Relaxed structures from a DFT study of Ti on Si's site at the 30° Shockley partial in Si (Fd-3m)

They can include metastable forms and reference structures, such as a clean host or a free molecule. Learned potentials proposed many of the starting structures, and made any amorphous part.

The defect in the perfect supercell (Si575Ti, charge -1, net moment 1 μB), relaxed in r2SCAN:
576
Lattice="20.0042 -18.8602 0 20.0042 18.8602 0 0 0 15.3993" pbc="T T T"
Si 17.785 -12.578 -0.001
Si 11.117 -10.215 0
Si 24.472 -10.2 -0.001
Si 13.341 -9.432 0
Si 20.015 -9.432 -0.002
Si 26.696 -9.392 0.006
Si 13.342 -7.074 0
Si 8.891 -6.286 0
Si 15.567 -6.29 -0.001
Si 8.887 -3.929 0
Si 15.561 -3.933 0
Si 22.233 -3.928 -0.001
Si 28.856 -3.868 0.044
Si 4.433 -3.143 -0.001
Si 11.111 -3.145 0
Si 17.784 -3.147 0
Si 24.452 -3.138 -0.001
Si 31.07 -3.109 -0.001
Si 4.438 -0.786 -0.001
Si 11.111 -0.788 0
Si 17.782 -0.79 0
Si 24.448 -0.78 0.001
Si 31.101 -0.765 0.008
Si 6.662 0 0
Si 13.335 -0.004 0
Si 20.004 -0.002 0
Si 26.667 0.015 0.002
Si 6.668 2.358 0
Si 13.336 2.353 0
Si 20.004 2.356 0
Si 26.668 2.37 0.001
Si 8.892 3.144 0
Si 22.225 3.146 0.001
Si 28.892 3.152 0.001
Si 8.904 5.502 0.003
Si 22.226 5.503 0.001
Si 28.894 5.508 0.001
Si 11.134 6.275 0.003
Si 17.781 6.285 -0.001
Si 24.448 6.293 0.001
Si 31.12 6.287 0
Si 24.448 8.65 0.001
Si 20.001 9.431 0.001
Si 26.671 9.435 0
Si 26.671 11.791 0
Si 15.51 12.52 0.007
Si 22.217 12.574 -0.001
Si 22.212 14.931 -0.001
Si 13.407 9.378 0.095
Si 18.889 -15.721 1.923
Si 18.899 -13.362 1.923
Si 25.568 -13.355 1.923
Si 14.451 -12.578 1.923
Si 21.123 -12.572 1.923
Si 14.454 -10.22 1.924
Si 21.13 -10.214 1.923
Si 27.803 -10.205 1.922
Si 10.005 -9.429 1.925
Si 16.678 -9.434 1.923
Si 23.354 -9.423 1.923
Si 30.021 -9.401 1.901
Si 10.005 -7.072 1.925
Si 16.682 -7.077 1.923
Si 23.389 -7.065 1.909
Si 30.021 -7.037 1.891
Si 12.23 -6.288 1.925
Si 18.907 -6.291 1.922
Si 25.629 -6.281 1.891
Si 32.25 -6.296 1.899
Si 5.548 -3.927 1.924
Si 12.224 -3.931 1.925
Si 18.897 -3.934 1.923
Si 25.553 -3.922 1.931
Si 32.204 -3.931 1.906
Si 34.428 -3.159 1.917
Si 7.773 -3.144 1.925
Si 14.447 -3.147 1.925
Si 21.118 -3.145 1.924
Si 1.096 -0.791 1.921
Si 7.774 -0.787 1.925
Si 14.447 -0.79 1.925
Si 21.116 -0.787 1.924
Si 27.768 -0.755 1.938
Si 34.438 -0.799 1.92
Si 3.321 -0.002 1.922
Si 9.998 -0.002 1.925
Si 16.669 -0.003 1.924
Si 23.336 0.004 1.925
Si 29.994 0.016 1.932
Si 36.66 -0.01 1.922
Si 36.67 2.349 1.923
Si 3.33 2.357 1.923
Si 10.001 2.355 1.926
Si 16.669 2.356 1.923
Si 23.337 2.361 1.925
Si 30 2.369 1.93
Si 5.554 3.146 1.923
Si 12.227 3.133 1.93
Si 18.892 3.141 1.925
Si 32.228 3.138 1.922
Si 25.557 3.154 1.926
Si 12.228 5.486 1.933
Si 18.892 5.499 1.925
Si 25.559 5.51 1.926
Si 32.232 5.497 1.923
Si 7.787 6.296 1.922
Si 14.454 6.256 1.936
Si 21.113 6.289 1.925
Si 27.783 6.294 1.926
Si 21.113 8.646 1.926
Si 27.784 8.65 1.925
Si 16.687 9.43 1.934
Si 23.335 9.435 1.925
Si 16.661 11.784 1.923
Si 23.332 11.792 1.924
Si 18.883 12.566 1.926
Si 25.556 12.576 1.924
Si 18.86 14.923 1.914
Si 21.089 15.712 1.919
Si 27.752 -3.103 1.952
Si 14.482 8.605 2.004
Si 20.001 -16.505 3.849
Si 22.224 -15.717 3.849
Si 15.563 -13.363 3.849
Si 22.233 -13.359 3.849
Si 17.787 -12.576 3.849
Si 24.456 -12.57 3.848
Si 11.118 -10.216 3.849
Si 17.791 -10.218 3.849
Si 24.464 -10.211 3.848
Si 13.342 -9.433 3.849
Si 20.015 -9.431 3.848
Si 26.687 -9.421 3.847
Si 13.344 -7.075 3.85
Si 20.029 -7.074 3.843
Si 26.692 -7.063 3.845
Si 8.891 -6.286 3.85
Si 15.57 -6.292 3.85
Si 22.258 -6.287 3.838
Si 28.912 -6.282 3.835
Si 15.561 -3.935 3.848
Si 28.887 -3.921 3.848
Si 35.546 -3.932 3.846
Si 17.783 -3.15 3.847
Si 4.431 -3.143 3.847
Si 31.112 -3.144 3.842
Si 4.436 -0.785 3.848
Si 17.782 -0.793 3.847
Si 31.109 -0.785 3.848
Si 37.775 -0.791 3.848
Si 6.661 0.001 3.849
Si 20.003 -0.003 3.849
Si 33.334 -0.006 3.847
Si 39.998 -0.003 3.849
Si 6.665 2.359 3.849
Si 20.004 2.355 3.849
Si 33.338 2.352 3.849
Si 8.889 3.146 3.849
Si 22.225 3.146 3.849
Si 35.561 3.139 3.849
Si 8.893 5.505 3.849
Si 22.226 5.503 3.849
Si 11.115 6.294 3.847
Si 24.447 6.296 3.849
Si 31.121 6.286 3.849
Si 11.108 8.655 3.839
Si 24.448 8.652 3.85
Si 26.671 9.436 3.85
Si 13.334 11.805 3.845
Si 26.67 11.793 3.849
Si 22.21 14.932 3.846
Si 17.765 15.711 3.848
Si 8.886 -3.929 3.85
Si 22.225 -3.93 3.852
Si 11.11 -3.146 3.85
Si 24.442 -3.141 3.853
Si 11.11 -0.789 3.85
Si 24.446 -0.782 3.851
Si 13.335 -0.008 3.852
Si 26.662 0.022 3.859
Si 13.336 2.349 3.854
Si 26.665 2.375 3.856
Si 15.561 3.13 3.855
Si 28.89 3.156 3.853
Si 15.566 5.485 3.861
Si 28.894 5.511 3.852
Si 17.785 6.281 3.853
Si 17.787 8.638 3.859
Si 13.327 9.446 3.875
Si 20.006 9.431 3.854
Si 20 11.788 3.85
Si 15.559 12.57 3.852
Si 22.222 12.575 3.851
Si 18.891 -15.719 5.775
Si 18.898 -13.361 5.775
Si 25.565 -13.356 5.775
Si 14.452 -12.576 5.775
Si 21.121 -12.573 5.775
Si 14.455 -10.218 5.775
Si 21.127 -10.215 5.774
Si 27.79 -10.209 5.776
Si 10.005 -9.43 5.775
Si 16.68 -9.433 5.775
Si 23.351 -9.427 5.774
Si 30.011 -9.419 5.773
Si 10.005 -7.073 5.775
Si 16.688 -7.076 5.774
Si 23.355 -7.069 5.774
Si 30.012 -7.059 5.774
Si 12.229 -6.29 5.774
Si 18.916 -6.291 5.774
Si 25.576 -6.283 5.774
Si 32.236 -6.285 5.779
Si 5.545 -3.926 5.775
Si 12.224 -3.933 5.774
Si 18.893 -3.933 5.774
Si 25.56 -3.925 5.774
Si 32.215 -3.926 5.775
Si 14.449 -3.152 5.774
Si 7.771 -3.143 5.775
Si 21.112 -3.147 5.774
Si 27.782 -3.138 5.774
Si 34.44 -3.148 5.776
Si 1.102 -0.787 5.775
Si 7.773 -0.785 5.774
Si 14.449 -0.796 5.774
Si 21.114 -0.788 5.774
Si 27.778 -0.778 5.774
Si 34.443 -0.79 5.775
Si 3.326 0 5.775
Si 9.997 0 5.774
Si 16.673 -0.014 5.774
Si 23.334 0.003 5.775
Si 30.002 0.005 5.773
Si 36.666 -0.005 5.775
Si 16.676 2.34 5.774
Si 3.332 2.358 5.775
Si 9.999 2.358 5.774
Si 23.335 2.361 5.775
Si 30.002 2.363 5.774
Si 36.672 2.353 5.775
Si 5.555 3.145 5.774
Si 12.222 3.145 5.774
Si 18.894 3.137 5.775
Si 32.228 3.142 5.774
Si 25.553 3.162 5.775
Si 12.222 5.505 5.775
Si 18.897 5.495 5.776
Si 25.557 5.516 5.775
Si 32.232 5.5 5.774
Si 7.783 6.293 5.775
Si 14.446 6.286 5.776
Si 21.117 6.288 5.775
Si 27.782 6.297 5.774
Si 14.446 8.646 5.789
Si 21.117 8.645 5.777
Si 27.784 8.652 5.775
Si 16.669 9.431 5.778
Si 23.338 9.436 5.776
Si 16.668 11.789 5.778
Si 23.336 11.793 5.775
Si 18.89 12.572 5.776
Si 25.558 12.577 5.775
Si 18.878 14.93 5.776
Si 21.102 15.716 5.775
Si 20.001 -16.505 7.701
Si 22.224 -15.717 7.7
Si 15.563 -13.363 7.7
Si 22.233 -13.358 7.7
Si 17.787 -12.576 7.701
Si 24.456 -12.569 7.701
Si 11.118 -10.217 7.7
Si 17.793 -10.218 7.7
Si 24.462 -10.211 7.701
Si 13.342 -9.433 7.7
Si 20.017 -9.431 7.701
Si 26.683 -9.421 7.703
Si 13.344 -7.075 7.699
Si 20.029 -7.073 7.705
Si 26.691 -7.062 7.704
Si 8.891 -6.286 7.7
Si 15.57 -6.292 7.699
Si 22.258 -6.287 7.711
Si 28.911 -6.279 7.712
Si 8.886 -3.929 7.699
Si 15.561 -3.935 7.7
Si 22.226 -3.93 7.697
Si 28.887 -3.919 7.699
Si 35.546 -3.932 7.707
Si 17.783 -3.15 7.701
Si 4.431 -3.143 7.702
Si 11.11 -3.146 7.699
Si 24.443 -3.142 7.696
Si 31.11 -3.139 7.704
Si 4.436 -0.785 7.701
Si 11.11 -0.789 7.698
Si 17.783 -0.793 7.701
Si 24.446 -0.782 7.698
Si 31.108 -0.782 7.699
Si 37.775 -0.791 7.702
Si 6.661 0.001 7.7
Si 13.335 -0.008 7.696
Si 20.004 -0.003 7.7
Si 26.663 0.021 7.69
Si 33.334 -0.005 7.702
Si 39.998 -0.003 7.701
Si 13.336 2.348 7.694
Si 6.665 2.359 7.7
Si 20.004 2.354 7.7
Si 26.666 2.375 7.694
Si 33.338 2.353 7.7
Si 8.889 3.146 7.7
Si 15.562 3.127 7.693
Si 22.225 3.146 7.7
Si 35.561 3.139 7.701
Si 28.89 3.156 7.695
Si 8.893 5.505 7.7
Si 15.567 5.481 7.688
Si 22.226 5.503 7.701
Si 28.894 5.51 7.697
Si 11.114 6.295 7.701
Si 17.784 6.281 7.697
Si 24.447 6.296 7.701
Si 31.121 6.286 7.7
Si 17.784 8.639 7.698
Si 11.111 8.657 7.708
Si 24.448 8.652 7.701
Si 13.332 9.443 7.707
Si 20.004 9.431 7.7
Si 26.672 9.436 7.7
Si 13.332 11.803 7.717
Si 20 11.789 7.702
Si 26.671 11.792 7.7
Si 15.557 12.57 7.704
Si 22.222 12.575 7.7
Si 22.21 14.932 7.704
Si 17.765 15.712 7.703
Si 18.889 -15.721 9.626
Si 18.899 -13.362 9.626
Si 25.569 -13.354 9.626
Si 14.451 -12.578 9.626
Si 21.123 -12.572 9.626
Si 14.454 -10.22 9.625
Si 21.131 -10.213 9.627
Si 27.8 -10.202 9.628
Si 10.005 -9.429 9.624
Si 16.678 -9.434 9.626
Si 23.356 -9.423 9.629
Si 30.015 -9.396 9.636
Si 10.005 -7.072 9.624
Si 16.682 -7.077 9.625
Si 23.39 -7.065 9.64
Si 12.23 -6.289 9.624
Si 18.907 -6.291 9.626
Si 5.548 -3.927 9.625
Si 12.224 -3.931 9.624
Si 18.897 -3.933 9.626
Si 25.553 -3.923 9.619
Si 32.2 -3.927 9.639
Si 34.426 -3.157 9.635
Si 7.773 -3.144 9.624
Si 14.447 -3.148 9.624
Si 21.119 -3.145 9.625
Si 27.753 -3.104 9.598
Si 1.096 -0.79 9.629
Si 7.774 -0.787 9.624
Si 14.447 -0.791 9.623
Si 21.116 -0.787 9.624
Si 27.769 -0.756 9.612
Si 34.438 -0.798 9.629
Si 3.322 -0.001 9.627
Si 9.998 -0.003 9.624
Si 16.67 -0.005 9.624
Si 23.337 0.003 9.624
Si 29.994 0.018 9.616
Si 36.66 -0.009 9.628
Si 36.67 2.35 9.627
Si 3.33 2.357 9.626
Si 10 2.353 9.623
Si 16.67 2.353 9.624
Si 23.337 2.361 9.624
Si 29.999 2.37 9.619
Si 5.554 3.146 9.626
Si 12.226 3.13 9.618
Si 18.892 3.14 9.624
Si 32.228 3.138 9.627
Si 25.557 3.153 9.623
Si 12.23 5.483 9.613
Si 18.892 5.498 9.625
Si 25.559 5.509 9.624
Si 32.232 5.497 9.626
Si 14.456 6.25 9.612
Si 7.787 6.298 9.626
Si 21.114 6.288 9.625
Si 27.783 6.294 9.624
Si 14.475 8.598 9.59
Si 21.114 8.646 9.626
Si 27.784 8.65 9.625
Si 16.681 9.428 9.624
Si 23.335 9.435 9.626
Si 16.659 11.784 9.633
Si 23.333 11.792 9.626
Si 18.882 12.566 9.626
Si 25.556 12.576 9.626
Si 18.861 14.924 9.637
Si 21.089 15.712 9.631
Si 30.02 -7.032 9.652
Si 25.63 -6.282 9.66
Si 32.249 -6.289 9.658
Si 11.117 -10.215 11.549
Si 13.341 -9.432 11.549
Si 13.342 -7.074 11.549
Si 8.891 -6.286 11.549
Si 15.567 -6.29 11.549
Si 8.887 -3.929 11.549
Si 15.561 -3.933 11.549
Si 28.857 -3.869 11.506
Si 11.111 -3.146 11.549
Si 17.784 -3.147 11.549
Si 24.452 -3.138 11.55
Si 31.069 -3.103 11.545
Si 11.111 -0.788 11.549
Si 17.782 -0.79 11.549
Si 24.448 -0.78 11.548
Si 31.1 -0.761 11.539
Si 6.662 0 11.549
Si 13.335 -0.006 11.548
Si 20.004 -0.002 11.549
Si 26.666 0.015 11.547
Si 6.668 2.359 11.549
Si 13.336 2.351 11.547
Si 20.004 2.356 11.549
Si 26.667 2.37 11.548
Si 8.892 3.145 11.548
Si 22.225 3.146 11.549
Si 28.892 3.153 11.548
Si 8.904 5.504 11.545
Si 15.56 5.495 11.549
Si 22.226 5.503 11.55
Si 28.894 5.508 11.549
Si 11.134 6.273 11.539
Si 24.447 6.293 11.549
Si 31.12 6.287 11.549
Si 11.105 8.616 11.541
Si 13.372 9.443 11.46
Si 26.671 9.434 11.55
Si 26.671 11.791 11.55
Si 15.509 12.531 11.544
Si 19.997 -16.511 11.552
Si 22.222 -15.717 11.551
Si 15.563 -13.366 11.552
Si 22.237 -13.356 11.551
Si 17.785 -12.578 11.551
Si 24.463 -12.562 11.552
Si 17.791 -10.22 11.551
Si 24.477 -10.199 11.553
Si 20.015 -9.431 11.551
Si 26.703 -9.393 11.552
Si 20.024 -7.073 11.551
Si 26.803 -7.029 11.594
Si 22.25 -6.286 11.552
Si 29.054 -6.199 11.644
Si 35.498 -3.974 11.572
Si 22.233 -3.928 11.55
Si 4.433 -3.143 11.55
Si 4.438 -0.786 11.55
Si 37.76 -0.807 11.556
Si 33.327 -0.015 11.556
Si 39.986 -0.01 11.553
Si 33.339 2.346 11.554
Si 15.559 3.137 11.551
Si 35.558 3.135 11.552
Si 17.782 6.284 11.55
Si 17.782 8.64 11.551
Si 24.448 8.65 11.55
Si 20.003 9.43 11.551
Si 13.275 11.821 11.633
Si 19.995 11.787 11.552
Si 22.218 12.574 11.551
Si 22.212 14.931 11.551
Si 17.725 15.696 11.563
Si 18.869 -15.744 13.474
Si 18.889 -13.379 13.474
Si 25.573 -13.356 13.474
Si 14.45 -12.576 13.474
Si 21.115 -12.582 13.474
Si 14.454 -10.218 13.474
Si 21.127 -10.22 13.474
Si 27.771 -10.218 13.483
Si 10.004 -9.429 13.474
Si 16.678 -9.433 13.474
Si 23.352 -9.425 13.475
Si 29.959 -9.404 13.46
Si 10.004 -7.072 13.474
Si 16.682 -7.075 13.474
Si 23.373 -7.067 13.474
Si 30.642 -6.414 13.48
Si 12.228 -6.289 13.474
Si 18.907 -6.289 13.474
Si 25.602 -6.274 13.474
Si 31.915 -4.151 13.467
Si 5.548 -3.928 13.474
Si 12.224 -3.931 13.474
Si 18.897 -3.931 13.474
Si 25.569 -3.916 13.474
Si 34.238 -3.33 13.475
Si 7.773 -3.144 13.474
Si 14.448 -3.148 13.474
Si 21.118 -3.144 13.474
Si 27.785 -3.12 13.474
Si 34.368 -0.917 13.474
Si 1.098 -0.79 13.474
Si 7.775 -0.786 13.474
Si 14.447 -0.791 13.474
Si 21.116 -0.786 13.474
Si 27.774 -0.768 13.474
Si 36.604 -0.069 13.474
Si 3.323 -0.001 13.474
Si 9.999 -0.002 13.474
Si 16.67 -0.005 13.475
Si 23.337 0.004 13.474
Si 29.997 0.014 13.474
Si 36.644 2.308 13.475
Si 3.332 2.357 13.474
Si 10.001 2.356 13.474
Si 16.671 2.352 13.475
Si 23.337 2.361 13.475
Si 30 2.367 13.474
Si 5.556 3.144 13.475
Si 12.226 3.135 13.473
Si 18.892 3.141 13.475
Si 32.227 3.142 13.474
Si 25.557 3.153 13.475
Si 12.227 5.49 13.47
Si 18.893 5.498 13.475
Si 25.559 5.509 13.475
Si 32.231 5.5 13.474
Si 7.798 6.285 13.474
Si 14.439 6.291 13.467
Si 21.114 6.288 13.475
Si 27.783 6.293 13.474
Si 14.459 8.649 13.483
Si 21.114 8.645 13.476
Si 27.784 8.649 13.475
Si 16.673 9.439 13.473
Si 23.335 9.434 13.475
Ti 12.171 10.443 13.51
Si 16.648 11.791 13.473
Si 23.333 11.791 13.475
Si 18.873 12.567 13.475
Si 25.557 12.575 13.475
Si 18.868 14.923 13.474
Si 21.094 15.713 13.475
Si 29.05 -6.197 15.305
Si 13.265 11.798 15.314
Si 19.996 -16.513 15.397
Si 22.221 -15.718 15.397
Si 15.562 -13.366 15.397
Si 22.237 -13.357 15.397
Si 24.463 -12.563 15.397
Si 17.791 -10.22 15.398
Si 20.024 -7.074 15.397
Si 26.8 -7.029 15.355
Si 22.25 -6.286 15.396
Si 35.494 -3.98 15.379
Si 37.757 -0.811 15.393
Si 33.327 -0.015 15.392
Si 39.984 -0.013 15.396
Si 33.339 2.345 15.394
Si 15.557 3.143 15.397
Si 35.558 3.134 15.397
Si 15.557 5.504 15.393
Si 11.127 8.622 15.389
Si 17.779 8.641 15.397
Si 19.994 11.788 15.398
Si 17.723 15.69 15.386
